Relaxed structures from a DFT study of AsH3 adsorbed on 4H-SiC(0001), with one OH on each top Si atom

They can include metastable forms and reference structures, such as a clean host or a free molecule. Learned potentials proposed many of the starting structures, and made any amorphous part.

A slab (AsC48H27O12Si48), relaxed in r2SCAN+rVV10 with the first 36 atoms held:
136
Lattice="10.6518 0 0 -5.3259 9.2248 0 0 0 28" pbc="T T F"
H 0 0 5
H 5.326 0 5
H 2.663 1.538 5
H 7.989 1.538 5
H 0 3.075 5
H 5.326 3.075 5
H -2.663 4.613 5
H 2.663 4.613 5
H 0 6.15 5
H 5.326 6.15 5
H -2.663 7.688 5
H 2.663 7.688 5
C 0 0 6.098
C 5.326 0 6.098
C 2.663 1.537 6.098
C 7.989 1.537 6.098
C 0 3.075 6.098
C 5.326 3.075 6.098
C -2.663 4.612 6.098
C 2.663 4.612 6.098
C 0 6.15 6.098
C 5.326 6.15 6.098
C -2.663 7.687 6.098
C 2.663 7.687 6.098
Si 3.551 0 6.729
Si 8.877 0 6.729
Si 0.888 1.537 6.729
Si 6.213 1.537 6.729
Si -1.775 3.075 6.729
Si 3.551 3.075 6.729
Si 0.888 4.612 6.729
Si 6.213 4.612 6.729
Si -1.775 6.15 6.729
Si 3.551 6.15 6.729
Si -4.438 7.687 6.729
Si 0.888 7.687 6.729
C 3.551 0.001 8.617
C 8.877 0.001 8.617
C 0.888 1.536 8.617
C 6.214 1.536 8.617
C -1.775 3.076 8.617
C 3.551 3.076 8.617
C 0.888 4.611 8.617
C 6.214 4.611 8.617
C -1.775 6.151 8.617
C 3.551 6.151 8.617
C -4.438 7.686 8.617
C 0.888 7.686 8.617
Si 2.663 1.539 9.246
Si 7.989 1.539 9.246
Si 0 3.073 9.246
Si 5.326 3.073 9.246
Si -2.663 4.614 9.246
Si 2.663 4.614 9.246
Si 0.001 6.148 9.245
Si 5.326 6.148 9.246
Si -2.663 7.689 9.246
Si 2.663 7.689 9.246
Si -5.325 9.223 9.246
Si 0.001 9.223 9.246
C 2.663 1.542 11.129
C 7.99 1.542 11.129
C 0.001 3.07 11.129
C 5.327 3.071 11.129
C -2.663 4.617 11.129
C 2.664 4.617 11.129
C 0.001 6.145 11.128
C 5.327 6.146 11.129
C -2.663 7.692 11.128
C 2.664 7.692 11.129
C 0.001 9.22 11.129
C 5.327 9.22 11.129
Si 1.776 0.006 11.764
Si 7.102 0.007 11.764
Si 4.439 1.531 11.763
Si 9.765 1.531 11.764
Si 1.776 3.081 11.763
Si 7.102 3.081 11.765
Si -0.887 4.606 11.764
Si 4.439 4.606 11.764
Si -3.55 6.156 11.764
Si 1.776 6.156 11.764
Si -0.887 7.68 11.762
Si 4.439 7.681 11.765
C 1.782 0.017 13.655
C 7.108 0.018 13.657
C 4.444 1.521 13.654
C 9.771 1.52 13.654
C 1.782 3.092 13.655
C 7.108 3.092 13.657
C -0.881 4.595 13.655
C 4.444 4.596 13.654
C -3.544 6.167 13.656
C 1.781 6.167 13.655
C -0.882 7.669 13.652
C 4.444 7.67 13.657
Si 2.676 1.557 14.264
Si 8.003 1.558 14.267
Si 0.013 3.055 14.264
Si 5.338 3.056 14.264
Si -2.65 4.632 14.265
Si 2.676 4.632 14.264
Si 0.013 6.13 14.263
Si 5.339 6.13 14.265
Si -2.65 7.707 14.263
Si 2.676 7.707 14.266
Si -5.312 9.206 14.265
Si 0.012 9.204 14.258
O 2.779 1.634 15.913
O 8.129 1.628 15.912
O 0.118 2.98 15.912
O 5.433 2.983 15.912
O -2.543 4.708 15.913
O 2.777 4.709 15.913
O 0.115 6.056 15.912
O 5.442 6.053 15.913
O -2.539 7.784 15.912
O 2.777 7.782 15.915
O -5.204 9.13 15.913
O 0.1 9.117 15.908
H 1.979 1.998 16.324
H -0.68 2.611 16.324
H 4.63 2.624 16.319
H 1.978 5.074 16.322
H 7.308 5.064 16.328
H -0.682 5.686 16.323
H 4.644 5.687 16.325
H 1.976 8.137 16.33
H -3.335 8.151 16.328
H -0.697 8.725 16.301
H 4.647 8.776 16.329
H 7.344 1.975 16.362
H 4.512 1.097 18.498
H 0.594 8.684 18.802
As 5.971 0.973 18.892
H 5.624 0.947 20.371

A slab (AsC48H27O12Si48), relaxed in r2SCAN+rVV10 with the first 36 atoms held:
136
Lattice="10.6518 0 0 -5.3259 9.2248 0 0 0 28" pbc="T T F"
H 0 0 5
H 5.326 0 5
H 2.663 1.538 5
H 7.989 1.538 5
H 0 3.075 5
H 5.326 3.075 5
H -2.663 4.613 5
H 2.663 4.613 5
H 0 6.15 5
H 5.326 6.15 5
H -2.663 7.688 5
H 2.663 7.688 5
C 0 0 6.098
C 5.326 0 6.098
C 2.663 1.537 6.098
C 7.989 1.537 6.098
C 0 3.075 6.098
C 5.326 3.075 6.098
C -2.663 4.612 6.098
C 2.663 4.612 6.098
C 0 6.15 6.098
C 5.326 6.15 6.098
C -2.663 7.687 6.098
C 2.663 7.687 6.098
Si 3.551 0 6.729
Si 8.877 0 6.729
Si 0.888 1.537 6.729
Si 6.213 1.537 6.729
Si -1.775 3.075 6.729
Si 3.551 3.075 6.729
Si 0.888 4.612 6.729
Si 6.213 4.612 6.729
Si -1.775 6.15 6.729
Si 3.551 6.15 6.729
Si -4.438 7.687 6.729
Si 0.888 7.687 6.729
C 3.551 0.001 8.617
C 8.877 0.001 8.617
C 0.888 1.536 8.617
C 6.214 1.536 8.617
C -1.775 3.076 8.617
C 3.551 3.076 8.617
C 0.888 4.611 8.617
C 6.214 4.611 8.617
C -1.775 6.151 8.617
C 3.551 6.151 8.617
C -4.438 7.686 8.617
C 0.888 7.686 8.617
Si 2.663 1.539 9.246
Si 7.989 1.539 9.246
Si 0 3.073 9.246
Si 5.326 3.073 9.246
Si -2.663 4.614 9.246
Si 2.663 4.614 9.246
Si 0 6.148 9.246
Si 5.326 6.148 9.246
Si -2.663 7.689 9.246
Si 2.663 7.689 9.246
Si -5.326 9.223 9.247
Si 0 9.223 9.246
C 2.663 1.542 11.129
C 7.989 1.542 11.13
C 0 3.07 11.13
C 5.326 3.07 11.129
C -2.662 4.617 11.129
C 2.663 4.617 11.129
C 0 6.145 11.13
C 5.326 6.146 11.129
C -2.663 7.692 11.129
C 2.663 7.691 11.129
C 0 9.22 11.129
C 5.326 9.22 11.13
Si 1.776 0.007 11.764
Si 7.101 0.006 11.764
Si 4.439 1.531 11.763
Si 9.765 1.531 11.766
Si 1.776 3.081 11.764
Si 7.101 3.081 11.763
Si -0.887 4.606 11.765
Si 4.439 4.606 11.764
Si -3.55 6.157 11.763
Si 1.776 6.156 11.765
Si -0.887 7.681 11.764
Si 4.439 7.681 11.765
C 1.781 0.017 13.656
C 7.107 0.016 13.654
C 4.445 1.52 13.655
C 9.77 1.521 13.659
C 1.782 3.092 13.654
C 7.107 3.092 13.655
C -0.882 4.595 13.658
C 4.444 4.596 13.655
C -3.545 6.168 13.653
C 1.781 6.166 13.657
C -0.882 7.67 13.656
C 4.444 7.67 13.657
Si 2.676 1.558 14.264
Si 8 1.556 14.265
Si 0.014 3.055 14.267
Si 5.338 3.055 14.264
Si -2.652 4.632 14.26
Si 2.676 4.631 14.265
Si 0.012 6.131 14.266
Si 5.339 6.13 14.264
Si -2.651 7.707 14.264
Si 2.675 7.707 14.266
Si -5.313 9.206 14.267
Si 0.013 9.205 14.264
O 2.781 1.635 15.913
O 8.093 1.628 15.912
O 0.147 2.988 15.912
O 5.439 2.978 15.914
O -2.562 4.719 15.91
O 2.784 4.708 15.913
O 0.114 6.059 15.915
O 5.448 6.051 15.913
O -2.549 7.782 15.913
O 2.778 7.784 15.914
O -5.206 9.13 15.915
O 0.115 9.13 15.913
H 1.984 2.007 16.322
H 7.288 1.984 16.32
H 4.638 2.61 16.321
H 1.982 5.062 16.328
H 7.29 5.107 16.304
H -0.687 5.703 16.328
H 4.651 5.684 16.326
H -3.346 8.154 16.323
H 1.98 8.152 16.324
H -0.684 8.764 16.323
H 4.644 8.777 16.331
H -0.636 2.653 16.376
H 7.219 3.467 18.517
H -2.019 5.098 18.811
As -1.959 3.583 18.852
H 8.412 3.562 20.344

A slab (AsC48H27O12Si48), relaxed in r2SCAN+rVV10 with the first 36 atoms held:
136
Lattice="10.6518 0 0 -5.3259 9.2248 0 0 0 28" pbc="T T F"
H 0 0 5
H 5.326 0 5
H 2.663 1.538 5
H 7.989 1.538 5
H 0 3.075 5
H 5.326 3.075 5
H -2.663 4.613 5
H 2.663 4.613 5
H 0 6.15 5
H 5.326 6.15 5
H -2.663 7.688 5
H 2.663 7.688 5
C 0 0 6.098
C 5.326 0 6.098
C 2.663 1.537 6.098
C 7.989 1.537 6.098
C 0 3.075 6.098
C 5.326 3.075 6.098
C -2.663 4.612 6.098
C 2.663 4.612 6.098
C 0 6.15 6.098
C 5.326 6.15 6.098
C -2.663 7.687 6.098
C 2.663 7.687 6.098
Si 3.551 0 6.729
Si 8.877 0 6.729
Si 0.888 1.537 6.729
Si 6.213 1.537 6.729
Si -1.775 3.075 6.729
Si 3.551 3.075 6.729
Si 0.888 4.612 6.729
Si 6.213 4.612 6.729
Si -1.775 6.15 6.729
Si 3.551 6.15 6.729
Si -4.438 7.687 6.729
Si 0.888 7.687 6.729
C 3.551 0.001 8.617
C 8.877 0.001 8.617
C 0.888 1.536 8.617
C 6.214 1.536 8.617
C -1.775 3.076 8.617
C 3.551 3.076 8.617
C 0.888 4.611 8.617
C 6.214 4.611 8.617
C -1.775 6.151 8.617
C 3.551 6.151 8.617
C -4.438 7.686 8.617
C 0.888 7.686 8.617
Si 2.663 1.539 9.246
Si 7.989 1.539 9.246
Si 0 3.074 9.247
Si 5.326 3.073 9.246
Si -2.663 4.614 9.246
Si 2.663 4.614 9.246
Si 0 6.148 9.247
Si 5.326 6.148 9.246
Si -2.663 7.689 9.246
Si 2.663 7.689 9.246
Si -5.326 9.223 9.246
Si 0 9.223 9.247
C 2.663 1.542 11.13
C 7.989 1.541 11.129
C 0 3.071 11.131
C 5.326 3.07 11.128
C -2.663 4.617 11.13
C 2.663 4.617 11.129
C 0 6.145 11.13
C 5.326 6.145 11.129
C -2.663 7.692 11.13
C 2.663 7.692 11.129
C 0 9.22 11.13
C 5.326 9.22 11.13
Si 1.776 0.006 11.765
Si 7.101 0.006 11.765
Si 4.438 1.531 11.764
Si 9.764 1.531 11.765
Si 1.775 3.082 11.765
Si 7.101 3.08 11.763
Si -0.888 4.607 11.767
Si 4.439 4.606 11.763
Si -3.551 6.157 11.763
Si 1.776 6.156 11.764
Si -0.887 7.681 11.766
Si 4.438 7.681 11.764
C 1.781 0.017 13.657
C 7.107 0.017 13.657
C 4.444 1.52 13.656
C 9.77 1.521 13.657
C 1.781 3.092 13.657
C 7.106 3.09 13.652
C -0.883 4.597 13.663
C 4.444 4.595 13.655
C -3.546 6.168 13.654
C 1.782 6.166 13.653
C -0.882 7.67 13.658
C 4.444 7.671 13.655
Si 2.675 1.558 14.266
Si 8.001 1.558 14.265
Si 0.012 3.055 14.268
Si 5.338 3.055 14.264
Si -2.655 4.631 14.262
Si 2.676 4.633 14.265
Si 0.015 6.131 14.268
Si 5.337 6.13 14.263
Si -2.651 7.706 14.265
Si 2.676 7.707 14.264
Si -5.314 9.205 14.266
Si 0.012 9.206 14.267
O 2.779 1.634 15.914
O 8.104 1.64 15.914
O 0.115 2.977 15.917
O 5.44 2.979 15.913
O -2.588 4.704 15.91
O 2.78 4.712 15.913
O 0.161 6.072 15.912
O 5.439 6.052 15.913
O -2.547 7.778 15.915
O 2.785 7.784 15.913
O -5.213 9.127 15.914
O 0.113 9.135 15.915
H 1.982 2.006 16.325
H 7.306 2.012 16.322
H -0.68 2.597 16.323
H 4.644 2.605 16.322
H 1.986 5.094 16.32
H 7.258 5.087 16.294
H 4.638 5.684 16.32
H -3.345 8.143 16.328
H 1.981 8.134 16.329
H -0.686 8.769 16.327
H 4.639 8.757 16.322
H -0.612 5.744 16.396
H -1.845 3.255 18.635
As -1.562 4.722 18.887
H 7.612 5.062 18.876
H -1.565 4.523 20.392

A slab (AsC48H27O12Si48), relaxed in r2SCAN+rVV10 with the first 36 atoms held:
136
Lattice="10.6518 0 0 -5.3259 9.2248 0 0 0 28" pbc="T T F"
H 0 0 5
H 5.326 0 5
H 2.663 1.538 5
H 7.989 1.538 5
H 0 3.075 5
H 5.326 3.075 5
H -2.663 4.613 5
H 2.663 4.613 5
H 0 6.15 5
H 5.326 6.15 5
H -2.663 7.688 5
H 2.663 7.688 5
C 0 0 6.098
C 5.326 0 6.098
C 2.663 1.537 6.098
C 7.989 1.537 6.098
C 0 3.075 6.098
C 5.326 3.075 6.098
C -2.663 4.612 6.098
C 2.663 4.612 6.098
C 0 6.15 6.098
C 5.326 6.15 6.098
C -2.663 7.687 6.098
C 2.663 7.687 6.098
Si 3.551 0 6.729
Si 8.877 0 6.729
Si 0.888 1.537 6.729
Si 6.213 1.537 6.729
Si -1.775 3.075 6.729
Si 3.551 3.075 6.729
Si 0.888 4.612 6.729
Si 6.213 4.612 6.729
Si -1.775 6.15 6.729
Si 3.551 6.15 6.729
Si -4.438 7.687 6.729
Si 0.888 7.687 6.729
C 3.551 0.001 8.617
C 8.877 0.001 8.617
C 0.888 1.536 8.617
C 6.213 1.536 8.617
C -1.775 3.076 8.617
C 3.551 3.076 8.617
C 0.888 4.611 8.617
C 6.213 4.611 8.617
C -1.775 6.151 8.617
C 3.551 6.151 8.617
C -4.438 7.686 8.617
C 0.888 7.686 8.617
Si 2.663 1.539 9.246
Si 7.989 1.539 9.246
Si 0 3.073 9.245
Si 5.326 3.074 9.247
Si -2.663 4.614 9.246
Si 2.663 4.614 9.246
Si 0 6.148 9.246
Si 5.326 6.148 9.247
Si -2.663 7.689 9.246
Si 2.663 7.689 9.246
Si -5.326 9.223 9.246
Si 0 9.223 9.246
C 2.663 1.541 11.129
C 7.989 1.542 11.129
C 0 3.07 11.128
C 5.326 3.071 11.13
C -2.662 4.617 11.129
C 2.664 4.617 11.13
C 0 6.145 11.128
C 5.326 6.145 11.13
C -2.663 7.692 11.129
C 2.664 7.692 11.129
C 0.001 9.22 11.129
C 5.326 9.22 11.13
Si 1.776 0.006 11.764
Si 7.102 0.006 11.764
Si 4.439 1.531 11.764
Si 9.764 1.531 11.764
Si 1.775 3.08 11.762
Si 7.102 3.082 11.764
Si -0.887 4.606 11.763
Si 4.439 4.606 11.767
Si -3.55 6.156 11.764
Si 1.775 6.157 11.763
Si -0.887 7.681 11.763
Si 4.439 7.681 11.765
C 1.781 0.017 13.656
C 7.107 0.017 13.657
C 4.444 1.52 13.656
C 9.77 1.52 13.655
C 1.78 3.09 13.652
C 7.107 3.092 13.656
C -0.881 4.595 13.654
C 4.443 4.596 13.662
C -3.544 6.167 13.653
C 1.78 6.168 13.653
C -0.882 7.67 13.655
C 4.444 7.67 13.658
Si 2.675 1.557 14.264
Si 8.002 1.557 14.265
Si 0.013 3.055 14.264
Si 5.339 3.055 14.265
Si -2.65 4.633 14.265
Si 2.671 4.631 14.261
Si 0.012 6.13 14.262
Si 5.34 6.131 14.268
Si -2.65 7.707 14.264
Si 2.675 7.706 14.265
Si -5.314 9.206 14.266
Si 0.012 9.205 14.265
O 2.779 1.638 15.913
O 8.104 1.634 15.914
O 0.115 2.979 15.912
O 5.443 2.974 15.914
O -2.546 4.71 15.913
O 2.74 4.706 15.91
O 0.115 6.053 15.912
O 5.48 6.069 15.913
O -2.542 7.784 15.912
O 2.779 7.78 15.914
O -5.212 9.133 15.914
O 0.113 9.128 15.914
H 1.982 2.01 16.323
H 7.308 2.008 16.323
H -0.681 2.607 16.323
H 4.65 2.592 16.322
H 1.937 5.093 16.295
H 7.311 5.089 16.321
H -0.682 5.682 16.321
H -3.345 8.136 16.328
H 1.981 8.148 16.326
H -0.686 8.756 16.321
H 4.642 8.767 16.326
H 4.705 5.732 16.388
H 3.619 3.03 18.487
As 3.806 4.485 18.869
H 2.308 4.716 18.905
H 3.84 4.147 20.349
